Relaxed surfaces of Gd2MnReB4 (P21/m)

Miller indices refer to the conventional cell with roughly a = 5.9 Å, b = 5.3 Å, c = 6.4 Å, beta = 90.2°. A slab's termination, or an adsorbate's site, needn't be the most stable one. Unless it was free, the lattice is the bulk crystal's, which may come from another functional.

A (101) slab (24 B, 12 Gd, 6 Mn and 6 Re atoms, net moment 64.1 μB), relaxed in r2SCAN:
48
Lattice="5.3407 0 0 0 8.7567 0 0 0 27.4702" pbc="T T F"
Mn 4.006 0.184 7.784
Gd 1.335 1.606 7.839
Gd 4.006 5.721 7.785
B 0.473 3.984 8.771
B 2.197 3.984 8.771
B 0.46 8.065 8.938
B 2.21 8.065 8.938
Re 4.006 2.796 9.243
Re 1.335 5.993 9.325
B 3.096 0.69 9.715
B 4.915 0.69 9.715
B 3.12 4.719 10.082
B 4.891 4.719 10.082
Gd 4.006 7.114 10.73
Gd 1.335 2.769 10.93
Mn 1.335 8.56 10.991
Mn 4.006 4.209 12.101
Gd 4.006 1.197 12.193
Gd 1.335 5.632 12.29
B 0.441 8.011 13.045
B 2.229 8.011 13.045
B 0.445 3.308 13.37
B 2.226 3.308 13.37
Re 1.335 1.215 13.743
Re 4.006 6.753 13.727
B 3.115 4.66 14.1
B 4.896 4.66 14.1
B 3.112 8.713 14.425
B 4.9 8.713 14.425
Gd 4.006 2.336 15.18
Gd 1.335 6.771 15.278
Mn 1.335 3.759 15.369
Gd 4.006 5.199 16.54
Mn 4.006 8.164 16.479
Gd 1.335 0.855 16.74
B 0.449 3.249 17.388
B 2.221 3.249 17.388
B 0.426 7.278 17.755
B 2.245 7.278 17.755
Re 4.006 1.975 18.145
Re 1.335 5.172 18.227
B 3.131 8.659 18.532
B 4.88 8.659 18.532
B 3.143 3.984 18.699
B 4.868 3.984 18.699
Gd 4.006 6.362 19.631
Gd 1.335 2.247 19.685
Mn 1.335 7.785 19.686
